Relaxed structures from a DFT study of the Σ57 (871)[-111] symmetric tilt grain boundary in fcc Cu

They can include metastable forms and reference structures, such as a clean host or a free molecule. Learned potentials proposed many of the starting structures, and made any amorphous part.

One form of the boundary (Cu138), relaxed in r2SCAN:
138
Lattice="6.1932 0 0 0 11.0209 0 0 0 23.4736" pbc="T T T"
Cu 1.135 6.837 0.612
Cu 5.257 8.303 0.668
Cu 0.976 0.103 0.832
Cu 3.116 9.708 0.776
Cu 5.029 1.555 0.874
Cu 2.905 2.988 0.923
Cu 0.811 4.43 1.042
Cu 5.024 5.938 1.173
Cu 3.235 7.532 2.034
Cu 2.991 0.774 2.146
Cu 1.081 8.916 2.073
Cu 5.127 10.365 2.109
Cu 0.854 2.195 2.175
Cu 4.916 3.664 2.2
Cu 2.805 5.151 2.27
Cu 0.955 0.011 3.436
Cu 5.011 1.47 3.438
Cu 2.873 2.919 3.441
Cu 0.742 4.37 3.447
Cu 1.154 6.789 3.422
Cu 5.26 8.246 3.422
Cu 3.093 9.624 3.431
Cu 4.878 5.871 3.455
Cu 2.792 5.148 4.631
Cu 2.989 0.764 4.728
Cu 0.852 2.186 4.705
Cu 4.911 3.656 4.686
Cu 3.238 7.529 4.817
Cu 1.078 8.906 4.788
Cu 5.125 10.353 4.758
Cu 5 5.919 5.737
Cu 0.799 4.414 5.854
Cu 0.973 0.085 6.039
Cu 5.025 1.537 6.002
Cu 2.899 2.973 5.958
Cu 3.111 9.691 6.092
Cu 1.136 6.823 6.242
Cu 5.257 8.288 6.196
Cu 2.945 5.251 6.979
Cu 0.882 2.314 7.245
Cu 4.976 3.785 7.181
Cu 3.014 0.897 7.314
Cu 1.105 9.049 7.443
Cu 5.155 10.498 7.378
Cu 3.214 7.626 7.535
Cu 5.173 6.138 8.035
Cu 0.906 4.607 8.243
Cu 2.948 3.154 8.49
Cu 1.004 0.275 8.636
Cu 5.055 1.723 8.573
Cu 3.145 9.879 8.706
Cu 5.275 8.467 8.817
Cu 1.152 6.993 8.907
Cu 3.089 5.495 9.32
Cu 5.037 4.001 9.705
Cu 0.915 2.527 9.795
Cu 3.045 1.114 9.903
Cu 1.135 9.271 10.039
Cu 5.186 10.718 9.974
Cu 3.239 7.84 10.125
Cu 5.276 6.384 10.393
Cu 1.006 4.852 10.605
Cu 2.978 3.372 11.069
Cu 1.035 0.498 11.231
Cu 5.085 1.947 11.164
Cu 3.175 10.101 11.297
Cu 1.208 7.211 11.439
Cu 5.307 8.684 11.371
Cu 3.228 5.744 11.661
Cu 5.058 4.184 12.348
Cu 0.936 2.718 12.404
Cu 3.078 1.313 12.513
Cu 1.164 9.466 12.611
Cu 5.217 10.918 12.569
Cu 3.289 8.032 12.66
Cu 5.382 6.591 12.779
Cu 1.169 5.083 12.91
Cu 1.066 0.656 13.846
Cu 5.113 2.105 13.81
Cu 2.959 3.489 13.771
Cu 1.277 7.357 13.936
Cu 5.339 8.826 13.912
Cu 3.202 10.247 13.882
Cu 3.389 5.87 14.007
Cu 3.1 1.397 15.168
Cu 0.933 2.775 15.159
Cu 5.04 4.232 15.159
Cu 1.315 5.15 15.191
Cu 5.451 6.651 15.184
Cu 3.32 8.102 15.178
Cu 1.183 9.551 15.175
Cu 5.238 11.01 15.173
Cu 3.402 5.873 16.368
Cu 1.282 7.365 16.422
Cu 5.341 8.835 16.442
Cu 1.069 0.668 16.495
Cu 5.116 2.115 16.525
Cu 3.204 10.257 16.465
Cu 2.955 3.492 16.554
Cu 1.193 5.101 17.474
Cu 5.394 6.607 17.59
Cu 3.294 8.048 17.694
Cu 1.168 9.484 17.739
Cu 3.082 1.33 17.829
Cu 5.221 10.936 17.776
Cu 0.937 2.733 17.933
Cu 5.057 4.198 17.979
Cu 3.248 5.769 18.716
Cu 1.217 7.235 18.918
Cu 5.312 8.707 18.981
Cu 1.039 0.523 19.115
Cu 3.179 10.124 19.05
Cu 5.089 1.972 19.18
Cu 2.979 3.395 19.272
Cu 1.02 4.883 19.772
Cu 5.288 6.414 19.98
Cu 3.245 7.867 20.227
Cu 1.138 9.298 20.309
Cu 3.048 1.142 20.443
Cu 5.189 10.746 20.373
Cu 0.919 2.554 20.554
Cu 5.041 4.028 20.643
Cu 3.104 5.526 21.056
Cu 1.156 7.02 21.442
Cu 5.278 8.494 21.532
Cu 3.149 9.907 21.64
Cu 1.008 0.303 21.711
Cu 5.059 1.75 21.776
Cu 2.954 3.181 21.862
Cu 0.917 4.636 22.129
Cu 5.187 6.169 22.342
Cu 3.215 7.649 22.806
Cu 1.108 9.074 22.901
Cu 3.018 0.92 23.034
Cu 5.159 10.522 22.968
Cu 0.886 2.337 23.108
Cu 4.985 3.81 23.176
Cu 2.965 5.277 23.398

One form of the boundary (Cu138), relaxed in r2SCAN:
138
Lattice="6.1932 0 0 0 11.0209 0 0 0 23.4735" pbc="T T T"
Cu 1.149 6.792 0.814
Cu 5.258 8.25 0.818
Cu 0.958 0.022 0.892
Cu 5.013 1.479 0.906
Cu 2.876 2.926 0.923
Cu 3.096 9.633 0.869
Cu 0.75 4.374 0.957
Cu 4.896 5.875 0.998
Cu 2.986 0.752 2.19
Cu 0.849 2.175 2.181
Cu 4.903 3.645 2.174
Cu 2.772 5.146 2.154
Cu 3.243 7.526 2.224
Cu 1.073 8.893 2.214
Cu 5.121 10.336 2.202
Cu 4.946 5.891 3.282
Cu 2.887 2.945 3.436
Cu 0.773 4.388 3.365
Cu 0.965 0.05 3.496
Cu 5.019 1.505 3.468
Cu 3.103 9.659 3.537
Cu 1.141 6.803 3.647
Cu 5.256 8.264 3.624
Cu 2.897 5.204 4.507
Cu 0.872 2.267 4.717
Cu 4.955 3.737 4.666
Cu 3.006 0.85 4.775
Cu 5.146 10.449 4.833
Cu 1.097 8.999 4.893
Cu 3.217 7.583 4.973
Cu 5.135 6.069 5.57
Cu 0.877 4.543 5.76
Cu 5.047 1.664 6.037
Cu 2.935 3.095 5.964
Cu 0.996 0.216 6.095
Cu 3.136 9.819 6.162
Cu 5.268 8.409 6.278
Cu 1.144 6.937 6.362
Cu 3.054 5.424 6.847
Cu 5.024 3.941 7.176
Cu 0.907 2.466 7.263
Cu 3.036 1.051 7.362
Cu 5.177 10.655 7.433
Cu 1.127 9.208 7.501
Cu 3.229 7.777 7.594
Cu 5.25 6.318 7.912
Cu 0.977 4.784 8.132
Cu 2.974 3.316 8.523
Cu 5.077 1.888 8.62
Cu 1.026 0.44 8.688
Cu 5.298 8.627 8.843
Cu 3.167 10.043 8.757
Cu 1.189 7.153 8.921
Cu 3.186 5.68 9.19
Cu 0.932 2.675 9.85
Cu 5.057 4.144 9.777
Cu 3.068 1.267 9.965
Cu 5.208 10.87 10.027
Cu 3.275 7.989 10.136
Cu 1.157 9.42 10.076
Cu 5.353 6.546 10.292
Cu 1.116 5.03 10.452
Cu 5.105 2.073 11.246
Cu 2.967 3.473 11.187
Cu 1.058 0.622 11.295
Cu 3.197 10.218 11.344
Cu 1.263 7.33 11.423
Cu 5.332 8.799 11.386
Cu 3.352 5.855 11.532
Cu 3.098 1.388 12.605
Cu 0.935 2.771 12.555
Cu 5.044 4.229 12.551
Cu 1.181 9.542 12.643
Cu 5.236 10.999 12.629
Cu 1.297 5.146 12.735
Cu 5.443 6.647 12.694
Cu 3.317 8.095 12.66
Cu 1.073 0.685 13.939
Cu 3.421 5.874 13.891
Cu 1.29 7.376 13.911
Cu 5.345 8.846 13.918
Cu 3.207 10.269 13.927
Cu 5.12 2.128 13.951
Cu 2.95 3.495 13.961
Cu 1.247 5.13 15.018
Cu 5.42 6.632 15.102
Cu 3.306 8.076 15.173
Cu 1.175 9.516 15.205
Cu 5.229 10.971 15.232
Cu 3.09 1.362 15.274
Cu 0.937 2.757 15.361
Cu 5.052 4.218 15.384
Cu 3.296 5.817 16.244
Cu 1.239 7.284 16.403
Cu 5.322 8.754 16.454
Cu 3.187 10.171 16.511
Cu 1.047 0.572 16.57
Cu 5.096 2.022 16.629
Cu 2.976 3.438 16.71
Cu 1.058 4.952 17.306
Cu 5.316 6.477 17.497
Cu 3.258 7.926 17.701
Cu 1.146 9.357 17.774
Cu 5.197 10.805 17.832
Cu 3.057 1.202 17.899
Cu 0.925 2.612 18.014
Cu 5.049 4.084 18.099
Cu 3.139 5.597 18.584
Cu 1.169 7.08 18.913
Cu 5.287 8.555 19
Cu 3.157 9.97 19.099
Cu 1.016 0.366 19.17
Cu 5.067 1.813 19.238
Cu 2.964 3.243 19.331
Cu 0.944 4.703 19.648
Cu 5.216 6.237 19.869
Cu 3.219 7.705 20.26
Cu 1.116 9.133 20.356
Cu 5.167 10.581 20.425
Cu 3.026 0.978 20.494
Cu 0.895 2.393 20.58
Cu 5.004 3.868 20.658
Cu 3.007 5.34 20.926
Cu 1.137 6.877 21.514
Cu 5.261 8.346 21.587
Cu 3.125 9.754 21.701
Cu 0.985 0.151 21.763
Cu 5.037 1.601 21.813
Cu 2.918 3.032 21.873
Cu 0.84 4.475 22.029
Cu 5.077 5.991 22.189
Cu 3.226 7.548 22.924
Cu 1.088 8.948 22.983
Cu 5.135 10.399 23.032
Cu 2.997 0.803 23.08
Cu 0.861 2.222 23.123
Cu 4.931 3.691 23.159
Cu 2.842 5.166 23.268

One form of the boundary (Cu150), relaxed in r2SCAN:
150
Lattice="6.1932 0 0 0 11.0209 0 0 0 25.3411" pbc="T T T"
Cu 3.097 0 0.104
Cu 0.952 1.423 0.104
Cu 4.995 2.894 0.104
Cu 2.855 4.326 0.104
Cu 3.338 6.695 0.104
Cu 1.198 8.126 0.104
Cu 5.241 9.598 0.104
Cu 5.118 0.733 1.371
Cu 2.975 2.159 1.371
Cu 0.828 3.574 1.371
Cu 4.963 5.063 1.371
Cu 1.23 5.958 1.371
Cu 5.365 7.447 1.371
Cu 3.218 8.862 1.371
Cu 1.075 10.288 1.371
Cu 3.097 0 2.638
Cu 0.952 1.423 2.638
Cu 4.995 2.894 2.638
Cu 2.855 4.326 2.638
Cu 3.338 6.695 2.638
Cu 1.198 8.126 2.638
Cu 5.241 9.598 2.638
Cu 5.118 0.733 3.905
Cu 2.975 2.159 3.905
Cu 0.828 3.574 3.905
Cu 4.963 5.063 3.905
Cu 1.23 5.958 3.905
Cu 5.365 7.447 3.905
Cu 3.218 8.862 3.905
Cu 1.075 10.288 3.905
Cu 3.097 0 5.172
Cu 0.952 1.423 5.172
Cu 4.995 2.894 5.172
Cu 2.855 4.326 5.172
Cu 3.338 6.695 5.172
Cu 1.198 8.126 5.172
Cu 5.241 9.598 5.172
Cu 5.118 0.733 6.439
Cu 2.975 2.159 6.439
Cu 0.828 3.574 6.439
Cu 4.963 5.063 6.439
Cu 1.23 5.958 6.439
Cu 5.365 7.447 6.439
Cu 3.218 8.862 6.439
Cu 1.075 10.288 6.439
Cu 3.097 0 7.706
Cu 0.952 1.423 7.706
Cu 4.995 2.894 7.706
Cu 2.855 4.326 7.706
Cu 3.338 6.695 7.706
Cu 1.198 8.126 7.706
Cu 5.241 9.598 7.706
Cu 5.118 0.733 8.973
Cu 2.975 2.159 8.973
Cu 0.828 3.574 8.973
Cu 4.963 5.063 8.973
Cu 1.23 5.958 8.973
Cu 5.365 7.447 8.973
Cu 3.218 8.862 8.973
Cu 1.075 10.288 8.973
Cu 3.097 0 10.24
Cu 0.952 1.423 10.24
Cu 4.995 2.894 10.24
Cu 2.855 4.326 10.24
Cu 3.338 6.695 10.24
Cu 1.198 8.126 10.24
Cu 5.241 9.598 10.24
Cu 5.118 0.733 11.507
Cu 2.975 2.159 11.507
Cu 0.828 3.574 11.507
Cu 4.963 5.063 11.507
Cu 1.23 5.958 11.507
Cu 5.365 7.447 11.507
Cu 3.218 8.862 11.507
Cu 1.075 10.288 11.507
Cu 3.097 0 12.774
Cu 0.952 1.423 12.774
Cu 4.995 2.894 12.774
Cu 2.855 4.326 12.774
Cu 3.338 6.695 12.774
Cu 1.198 8.126 12.774
Cu 5.241 9.598 12.774
Cu 5.118 0.733 14.041
Cu 2.975 2.159 14.041
Cu 0.828 3.574 14.041
Cu 4.963 5.063 14.041
Cu 1.23 5.958 14.041
Cu 5.365 7.447 14.041
Cu 3.218 8.862 14.041
Cu 1.075 10.288 14.041
Cu 3.097 0 15.309
Cu 0.952 1.423 15.309
Cu 4.995 2.894 15.309
Cu 2.855 4.326 15.309
Cu 3.338 6.695 15.309
Cu 1.198 8.126 15.309
Cu 5.241 9.598 15.309
Cu 5.118 0.733 16.576
Cu 2.975 2.159 16.576
Cu 0.828 3.574 16.576
Cu 4.963 5.063 16.576
Cu 1.23 5.958 16.576
Cu 5.365 7.447 16.576
Cu 3.218 8.862 16.576
Cu 1.075 10.288 16.576
Cu 3.097 0 17.843
Cu 0.952 1.423 17.843
Cu 4.995 2.894 17.843
Cu 2.855 4.326 17.843
Cu 3.338 6.695 17.843
Cu 1.198 8.126 17.843
Cu 5.241 9.598 17.843
Cu 5.118 0.733 19.11
Cu 2.975 2.159 19.11
Cu 0.828 3.574 19.11
Cu 4.963 5.063 19.11
Cu 1.23 5.958 19.11
Cu 5.365 7.447 19.11
Cu 3.218 8.862 19.11
Cu 1.075 10.288 19.11
Cu 3.097 0 20.377
Cu 0.952 1.423 20.377
Cu 4.995 2.894 20.377
Cu 2.855 4.326 20.377
Cu 3.338 6.695 20.377
Cu 1.198 8.126 20.377
Cu 5.241 9.598 20.377
Cu 5.118 0.733 21.644
Cu 2.975 2.159 21.644
Cu 0.828 3.574 21.644
Cu 4.963 5.063 21.644
Cu 1.23 5.958 21.644
Cu 5.365 7.447 21.644
Cu 3.218 8.862 21.644
Cu 1.075 10.288 21.644
Cu 3.097 0 22.911
Cu 0.952 1.423 22.911
Cu 4.995 2.894 22.911
Cu 2.855 4.326 22.911
Cu 3.338 6.695 22.911
Cu 1.198 8.126 22.911
Cu 5.241 9.598 22.911
Cu 5.118 0.733 24.178
Cu 2.975 2.159 24.178
Cu 0.828 3.574 24.178
Cu 4.963 5.063 24.178
Cu 1.23 5.958 24.178
Cu 5.365 7.447 24.178
Cu 3.218 8.862 24.178
Cu 1.075 10.288 24.178

One form of the boundary (Cu152), relaxed in r2SCAN:
152
Lattice="6.1932 0 0 0 11.0209 0 0 0 25.793" pbc="T T T"
Cu 5.174 9.282 0.041
Cu 3.048 10.709 0.104
Cu 0.925 1.138 0.151
Cu 5.002 2.577 0.205
Cu 2.909 4.027 0.276
Cu 0.908 5.519 0.434
Cu 5.301 7.11 1.288
Cu 3.141 8.494 1.328
Cu 5.069 0.353 1.414
Cu 2.947 1.786 1.441
Cu 1 9.939 1.37
Cu 0.827 3.251 1.469
Cu 4.9 4.732 1.527
Cu 0.905 1.048 2.699
Cu 4.971 2.503 2.704
Cu 2.844 3.956 2.709
Cu 0.779 5.449 2.722
Cu 3.236 6.371 2.674
Cu 1.133 7.821 2.672
Cu 5.154 9.196 2.687
Cu 3.025 10.611 2.694
Cu 0.82 3.238 3.941
Cu 4.882 4.728 3.902
Cu 5.066 0.339 3.98
Cu 2.944 1.773 3.961
Cu 3.137 8.479 4.043
Cu 0.996 9.921 4.012
Cu 5.31 7.105 4.069
Cu 0.878 5.492 5.009
Cu 2.893 4.002 5.141
Cu 0.919 1.112 5.246
Cu 4.995 2.554 5.2
Cu 5.169 9.257 5.343
Cu 3.042 10.681 5.286
Cu 3.207 6.405 5.499
Cu 1.12 7.856 5.454
Cu 5.011 4.824 6.27
Cu 0.878 3.365 6.42
Cu 5.092 0.467 6.545
Cu 2.974 1.902 6.487
Cu 1.025 10.065 6.62
Cu 3.154 8.618 6.697
Cu 5.261 7.194 6.796
Cu 1.017 5.698 7.316
Cu 2.978 4.194 7.586
Cu 5.041 2.729 7.701
Cu 0.952 1.299 7.793
Cu 5.2 9.442 7.943
Cu 3.076 10.875 7.863
Cu 1.118 8.026 8.071
Cu 3.183 6.567 8.188
Cu 5.104 5.046 8.643
Cu 0.929 3.587 8.912
Cu 3.009 2.131 9.017
Cu 5.127 0.688 9.102
Cu 1.061 10.289 9.19
Cu 3.179 8.846 9.277
Cu 5.259 7.393 9.386
Cu 1.079 5.933 9.68
Cu 3.011 4.417 10.099
Cu 5.073 2.956 10.221
Cu 0.987 1.538 10.346
Cu 3.111 0.103 10.427
Cu 5.235 9.681 10.501
Cu 1.145 8.252 10.6
Cu 3.205 6.785 10.721
Cu 5.162 5.279 11.015
Cu 0.937 3.796 11.48
Cu 3.036 2.366 11.586
Cu 5.162 0.921 11.668
Cu 1.095 10.52 11.747
Cu 3.213 9.082 11.81
Cu 5.304 7.619 11.886
Cu 1.16 6.162 12.056
Cu 5.076 3.143 12.818
Cu 2.994 4.596 12.753
Cu 1.019 1.739 12.937
Cu 3.145 0.312 13
Cu 5.269 9.883 13.047
Cu 1.191 8.444 13.102
Cu 3.285 6.994 13.172
Cu 5.286 5.502 13.33
Cu 3.053 2.527 14.224
Cu 0.892 3.911 14.184
Cu 5.193 1.082 14.267
Cu 3.246 9.235 14.337
Cu 1.124 10.668 14.31
Cu 1.294 6.289 14.423
Cu 5.366 7.77 14.365
Cu 3.168 0.409 15.591
Cu 1.039 1.825 15.584
Cu 5.06 3.2 15.568
Cu 2.957 4.65 15.57
Cu 5.414 5.572 15.618
Cu 3.349 7.064 15.605
Cu 1.222 8.518 15.6
Cu 5.288 9.973 15.595
Cu 1.311 6.293 16.799
Cu 5.373 7.783 16.838
Cu 5.197 1.1 16.908
Cu 3.056 2.542 16.939
Cu 3.249 9.248 16.857
Cu 1.127 10.682 16.876
Cu 0.883 3.916 16.965
Cu 5.315 5.529 17.906
Cu 3.301 7.019 18.038
Cu 1.199 8.467 18.096
Cu 5.274 9.909 18.142
Cu 3.151 0.34 18.183
Cu 1.024 1.764 18.239
Cu 5.073 3.165 18.351
Cu 2.986 4.616 18.396
Cu 1.182 6.197 19.167
Cu 5.315 7.656 19.317
Cu 3.219 9.118 19.384
Cu 1.101 10.554 19.441
Cu 5.168 0.956 19.516
Cu 3.039 2.403 19.594
Cu 0.932 3.827 19.693
Cu 5.177 5.323 20.212
Cu 3.216 6.827 20.482
Cu 1.152 8.292 20.598
Cu 5.241 9.722 20.689
Cu 3.117 0.146 20.76
Cu 0.993 1.579 20.84
Cu 5.075 2.995 20.968
Cu 3.01 4.454 21.084
Cu 1.089 5.975 21.54
Cu 5.264 7.434 21.808
Cu 3.184 8.89 21.914
Cu 1.067 10.333 21.998
Cu 5.133 0.732 22.087
Cu 3.014 2.175 22.173
Cu 0.934 3.627 22.282
Cu 5.114 5.087 22.577
Cu 3.183 6.604 22.995
Cu 1.12 8.065 23.118
Cu 5.206 9.483 23.242
Cu 3.082 10.918 23.323
Cu 0.958 1.34 23.398
Cu 5.048 2.769 23.497
Cu 2.988 4.236 23.618
Cu 1.031 5.742 23.911
Cu 5.256 7.225 24.377
Cu 3.157 8.655 24.482
Cu 5.098 0.501 24.643
Cu 1.032 10.1 24.564
Cu 2.98 1.939 24.706
Cu 0.889 3.402 24.782
Cu 5.033 4.859 24.952
Cu 3.199 6.424 25.649
Cu 1.117 7.878 25.714

The cleaved cell (Cu152), relaxed in r2SCAN:
152
Lattice="6.1932 0 0 0 11.0209 0 0 0 38.793" pbc="T T F"
Cu 5.211 4.416 6.867
Cu 0.973 7.338 7.143
Cu 5.143 8.79 7.281
Cu 3.093 10.219 7.433
Cu 1.031 0.66 7.584
Cu 5.162 2.114 7.717
Cu 3.119 3.567 7.876
Cu 1.06 5.033 8.033
Cu 5.143 6.47 8.171
Cu 3.083 7.905 8.317
Cu 1.032 9.381 8.477
Cu 5.16 10.839 8.637
Cu 3.098 1.258 8.794
Cu 1.048 2.718 8.944
Cu 5.168 4.149 9.209
Cu 3.101 5.61 9.296
Cu 1.043 7.048 9.536
Cu 5.155 8.497 9.698
Cu 3.095 9.953 9.86
Cu 1.031 0.383 10.015
Cu 5.161 1.821 10.188
Cu 3.086 3.276 10.348
Cu 1.039 4.725 10.525
Cu 5.155 6.177 10.692
Cu 3.095 7.623 10.849
Cu 1.03 9.082 11.015
Cu 5.161 10.529 11.178
Cu 3.095 0.961 11.341
Cu 1.027 2.41 11.503
Cu 5.156 3.857 11.682
Cu 3.093 5.308 11.846
Cu 1.028 6.761 12.024
Cu 5.158 8.209 12.192
Cu 3.096 9.66 12.353
Cu 1.031 0.092 12.516
Cu 5.157 1.537 12.69
Cu 3.089 2.989 12.851
Cu 1.027 4.439 13.024
Cu 5.156 5.889 13.194
Cu 3.095 7.341 13.353
Cu 1.031 8.794 13.521
Cu 5.161 10.242 13.684
Cu 3.095 0.67 13.85
Cu 1.028 2.12 14.016
Cu 5.155 3.569 14.183
Cu 3.091 5.018 14.354
Cu 1.029 6.47 14.525
Cu 5.159 7.921 14.695
Cu 3.095 9.37 14.861
Cu 1.031 10.821 15.027
Cu 5.159 1.247 15.198
Cu 3.092 2.697 15.362
Cu 1.027 4.147 15.53
Cu 5.157 5.597 15.699
Cu 3.095 7.048 15.862
Cu 1.031 8.499 16.029
Cu 5.16 9.949 16.196
Cu 3.096 0.377 16.362
Cu 1.031 1.828 16.529
Cu 5.158 3.276 16.695
Cu 3.094 4.725 16.866
Cu 1.031 6.177 17.034
Cu 5.161 7.626 17.204
Cu 3.097 9.076 17.371
Cu 1.033 10.527 17.538
Cu 5.161 0.955 17.708
Cu 3.095 2.405 17.874
Cu 1.03 3.855 18.042
Cu 5.16 5.304 18.209
Cu 3.097 6.755 18.373
Cu 1.033 8.206 18.541
Cu 5.161 9.656 18.707
Cu 3.097 0.085 18.875
Cu 1.032 1.535 19.042
Cu 5.161 2.984 19.207
Cu 3.096 4.435 19.377
Cu 1.033 5.885 19.545
Cu 5.162 7.335 19.714
Cu 3.097 8.786 19.881
Cu 1.032 10.236 20.047
Cu 5.161 0.664 20.215
Cu 3.097 2.115 20.381
Cu 1.032 3.565 20.548
Cu 5.162 5.015 20.716
Cu 3.098 6.466 20.879
Cu 1.034 7.915 21.047
Cu 5.162 9.364 21.215
Cu 3.097 10.814 21.384
Cu 1.032 1.244 21.552
Cu 5.161 2.694 21.718
Cu 3.098 4.144 21.888
Cu 1.035 5.595 22.057
Cu 5.163 7.044 22.225
Cu 3.098 8.494 22.392
Cu 1.033 9.943 22.559
Cu 5.161 0.371 22.727
Cu 3.098 1.822 22.893
Cu 1.035 3.273 23.06
Cu 5.166 4.723 23.227
Cu 3.102 6.173 23.391
Cu 1.036 7.623 23.559
Cu 5.163 9.072 23.727
Cu 3.097 10.522 23.894
Cu 1.032 0.949 24.061
Cu 5.163 2.4 24.227
Cu 3.101 3.851 24.398
Cu 1.039 5.302 24.568
Cu 5.167 6.752 24.738
Cu 3.1 8.201 24.904
Cu 1.032 9.649 25.071
Cu 5.159 0.077 25.238
Cu 3.096 1.528 25.403
Cu 1.035 2.979 25.567
Cu 5.168 4.431 25.735
Cu 3.107 5.884 25.901
Cu 1.039 7.332 26.068
Cu 5.162 8.779 26.239
Cu 3.094 10.229 26.402
Cu 1.029 0.658 26.566
Cu 5.16 2.11 26.73
Cu 3.102 3.565 26.899
Cu 1.043 5.015 27.071
Cu 5.171 6.462 27.249
Cu 3.1 7.911 27.413
Cu 1.03 9.359 27.58
Cu 5.156 10.807 27.745
Cu 3.092 1.238 27.906
Cu 1.032 2.692 28.067
Cu 5.165 4.149 28.236
Cu 3.11 5.604 28.409
Cu 1.036 7.052 28.573
Cu 5.16 8.489 28.741
Cu 3.092 9.936 28.901
Cu 1.028 0.365 29.061
Cu 5.157 1.817 29.221
Cu 3.099 3.272 29.384
Cu 1.022 4.728 29.554
Cu 5.154 6.163 29.803
Cu 3.092 7.608 29.963
Cu 1.028 9.051 30.13
Cu 5.158 10.511 30.29
Cu 3.095 0.935 30.443
Cu 1.026 2.381 30.595
Cu 5.161 3.866 30.763
Cu 3.106 5.314 30.913
Cu 1.032 6.741 31.044
Cu 5.16 8.207 31.175
Cu 3.093 9.656 31.333
Cu 1.03 0.085 31.493
Cu 5.16 1.554 31.648
Cu 3.103 2.987 31.798
Cu 1.069 4.413 31.926

The cleaved cell (Cu152), relaxed in r2SCAN:
152
Lattice="6.1932 0 0 0 11.0209 0 0 0 38.793" pbc="T T F"
Cu 5.181 5.866 6.93
Cu 1.022 4.437 7.058
Cu 3.079 3.004 7.206
Cu 5.143 1.535 7.362
Cu 1.014 0.085 7.521
Cu 3.081 9.657 7.677
Cu 5.147 8.191 7.812
Cu 1.027 6.764 7.942
Cu 3.08 5.315 8.094
Cu 5.139 3.83 8.259
Cu 1.015 2.385 8.41
Cu 3.079 0.94 8.563
Cu 5.142 10.501 8.724
Cu 1.014 9.058 8.891
Cu 3.075 7.612 9.051
Cu 5.136 6.177 9.302
Cu 1.019 4.721 9.471
Cu 3.078 3.266 9.633
Cu 5.142 1.814 9.793
Cu 1.013 0.365 9.954
Cu 3.081 9.938 10.112
Cu 5.152 8.502 10.283
Cu 1.032 7.053 10.447
Cu 3.086 5.598 10.62
Cu 5.146 4.141 10.787
Cu 1.013 2.687 10.949
Cu 3.078 1.235 11.11
Cu 5.145 10.809 11.275
Cu 1.023 9.36 11.441
Cu 3.093 7.911 11.606
Cu 5.158 6.464 11.784
Cu 1.024 5.013 11.957
Cu 3.082 3.559 12.124
Cu 5.144 2.107 12.29
Cu 1.018 0.656 12.453
Cu 3.086 10.227 12.615
Cu 5.156 8.78 12.788
Cu 1.031 7.331 12.954
Cu 3.092 5.879 13.122
Cu 5.152 4.427 13.289
Cu 1.02 2.975 13.452
Cu 3.083 1.524 13.618
Cu 5.15 0.075 13.784
Cu 1.025 9.648 13.951
Cu 3.093 8.199 14.118
Cu 5.158 6.748 14.287
Cu 1.027 5.297 14.459
Cu 3.089 3.846 14.627
Cu 5.152 2.395 14.796
Cu 1.023 0.947 14.962
Cu 3.09 10.518 15.128
Cu 5.157 9.069 15.299
Cu 1.03 7.618 15.465
Cu 3.094 6.168 15.63
Cu 5.157 4.718 15.797
Cu 1.026 3.266 15.963
Cu 3.09 1.815 16.13
Cu 5.155 0.365 16.297
Cu 1.028 9.938 16.464
Cu 3.094 8.489 16.632
Cu 5.159 7.038 16.799
Cu 1.029 5.588 16.97
Cu 3.092 4.137 17.137
Cu 5.156 2.687 17.306
Cu 1.028 1.236 17.473
Cu 3.094 10.807 17.641
Cu 5.16 9.357 17.811
Cu 1.031 7.908 17.978
Cu 3.095 6.457 18.143
Cu 5.159 5.007 18.308
Cu 1.03 3.556 18.475
Cu 3.095 2.106 18.643
Cu 5.16 0.656 18.81
Cu 1.032 10.227 18.975
Cu 3.097 8.776 19.145
Cu 5.161 7.326 19.312
Cu 1.032 5.875 19.481
Cu 3.096 4.425 19.648
Cu 5.161 2.974 19.818
Cu 1.033 1.525 19.983
Cu 3.099 0.074 20.15
Cu 5.163 9.645 20.318
Cu 1.035 8.194 20.485
Cu 3.098 6.744 20.65
Cu 5.162 5.293 20.815
Cu 1.034 3.844 20.982
Cu 3.099 2.394 21.152
Cu 5.165 0.944 21.319
Cu 1.037 10.514 21.487
Cu 3.101 9.064 21.656
Cu 5.164 7.613 21.823
Cu 1.035 6.163 21.994
Cu 3.1 4.712 22.161
Cu 5.165 3.263 22.329
Cu 1.038 1.815 22.496
Cu 3.103 0.365 22.663
Cu 5.167 9.935 22.83
Cu 1.037 8.483 22.996
Cu 3.1 7.033 23.163
Cu 5.164 5.583 23.328
Cu 1.036 4.132 23.494
Cu 3.103 2.683 23.665
Cu 5.17 1.234 23.831
Cu 1.041 10.806 23.996
Cu 3.104 9.355 24.165
Cu 5.166 7.904 24.334
Cu 1.035 6.453 24.506
Cu 3.1 5.002 24.675
Cu 5.168 3.553 24.842
Cu 1.043 2.105 25.009
Cu 3.11 0.656 25.175
Cu 5.174 10.226 25.341
Cu 1.041 8.774 25.504
Cu 3.101 7.322 25.671
Cu 5.162 5.87 25.839
Cu 1.037 4.421 26.005
Cu 3.108 2.974 26.178
Cu 5.176 1.524 26.34
Cu 1.049 0.073 26.503
Cu 3.111 9.643 26.669
Cu 5.169 8.188 26.836
Cu 1.035 6.737 27.009
Cu 3.1 5.29 27.187
Cu 5.17 3.841 27.352
Cu 1.048 2.392 27.518
Cu 3.115 0.945 27.683
Cu 5.18 10.514 27.844
Cu 1.047 9.06 28.006
Cu 3.107 7.603 28.173
Cu 5.161 6.148 28.346
Cu 1.042 4.699 28.51
Cu 3.112 3.263 28.681
Cu 5.18 1.815 28.839
Cu 1.051 0.366 29
Cu 3.115 9.935 29.16
Cu 5.174 8.48 29.322
Cu 1.058 7.024 29.491
Cu 3.119 5.589 29.742
Cu 5.179 4.143 29.902
Cu 1.051 2.7 30.069
Cu 3.115 1.241 30.23
Cu 5.179 10.816 30.383
Cu 1.054 9.371 30.534
Cu 3.114 7.886 30.699
Cu 5.167 6.437 30.851
Cu 1.047 5.01 30.981
Cu 3.112 3.544 31.116
Cu 5.179 2.095 31.272
Cu 1.051 0.645 31.431
Cu 3.115 10.197 31.587
Cu 5.172 8.764 31.735
Cu 1.012 7.336 31.863
